Relaxed structures: I4/mmm CaO2(001) on Fm-3m SrSe(100)

2 cells of CaO2(001) on 1 of SrSe(100), with [1-10] along [011]; the film is strained by −4.5% and −4.5% in the plane and +4.5% along its normal. The learned potential PET-MAD placed the film on the substrate, for up to three pairs of terminations. DFT then relaxed up to 6 Å on each side of the interface, with the rest of the substrate held and the rest of the film rigid, and the same atoms of each slab alone.

The interface (12 Ca, 24 O, 6 Se and 6 Sr atoms), relaxed in r2SCAN+rVV10:
48
Lattice="4.4203 0 0 0 4.4203 0 0 0 50.4" pbc="T T F"
Se 0.001 0.004 6.632
Sr 2.212 2.214 6.713
Sr 0.005 0.005 9.751
Se 2.211 2.214 9.776
Se 0 0 12.887
Sr 2.21 2.21 12.887
Sr 0 0 16.012
Se 2.21 2.21 16.012
Se 0 0.002 19.143
Sr 2.21 2.212 19.126
Sr 4.418 0.001 22.249
Se 2.21 2.216 22.198
O 2.229 0.052 24.846
O 0.018 2.267 24.844
Ca 2.227 2.261 25.292
Ca 0.019 0.056 25.973
O 2.229 0.048 26.365
O 0.016 2.267 26.363
O 0.017 0.059 28.397
O 2.227 2.269 28.39
Ca 2.227 0.059 29.137
Ca 0.017 2.269 29.144
O 0.017 0.058 29.898
O 2.227 2.268 29.898
O 2.227 0.059 31.843
O 0.017 2.269 31.843
Ca 0.018 0.06 32.602
Ca 2.228 2.27 32.602
O 2.227 0.058 33.363
O 0.017 2.268 33.363
O 0.017 0.059 35.308
O 2.227 2.269 35.308
Ca 2.228 0.06 36.067
Ca 0.018 2.27 36.067
O 0.017 0.058 36.828
O 2.227 2.268 36.828
O 2.227 0.059 38.773
O 0.017 2.269 38.773
Ca 0.017 0.061 39.518
Ca 2.227 2.271 39.518
O 2.226 0.062 40.286
O 0.016 2.272 40.286
O 0.022 0.049 42.263
O 2.233 2.26 42.263
Ca 2.234 0.051 42.976
Ca 0.024 2.261 42.976
O 0.024 0.049 43.784
O 2.234 2.259 43.784

The strained slab of I4/mmm CaO2(001) alone (12 Ca and 24 O atoms), relaxed in r2SCAN+rVV10:
36
Lattice="4.4203 0 0 0 4.4203 0 0 0 32" pbc="T T F"
O 2.228 0.057 6.581
O 0.018 2.268 6.581
Ca 0.019 0.057 7.379
Ca 2.229 2.267 7.379
O 2.229 0.057 8.095
O 0.019 2.267 8.095
O 0.016 0.062 10.059
O 2.226 2.272 10.059
Ca 2.226 0.061 10.804
Ca 0.016 2.272 10.804
O 0.016 0.061 11.564
O 2.226 2.271 11.564
O 2.226 0.061 13.509
O 0.016 2.271 13.509
Ca 0.017 0.063 14.268
Ca 2.227 2.273 14.268
O 2.226 0.061 15.029
O 0.016 2.271 15.029
O 0.016 0.061 16.974
O 2.226 2.271 16.974
Ca 2.227 0.063 17.733
Ca 0.017 2.273 17.733
O 0.016 0.061 18.494
O 2.226 2.271 18.494
O 2.226 0.061 20.439
O 0.016 2.271 20.439
Ca 0.016 0.064 21.184
Ca 2.226 2.274 21.184
O 2.225 0.064 21.953
O 0.015 2.275 21.953
O 0.021 0.052 23.929
O 2.232 2.262 23.929
Ca 2.233 0.054 24.642
Ca 0.023 2.264 24.642
O 0.023 0.052 25.451
O 2.233 2.262 25.451
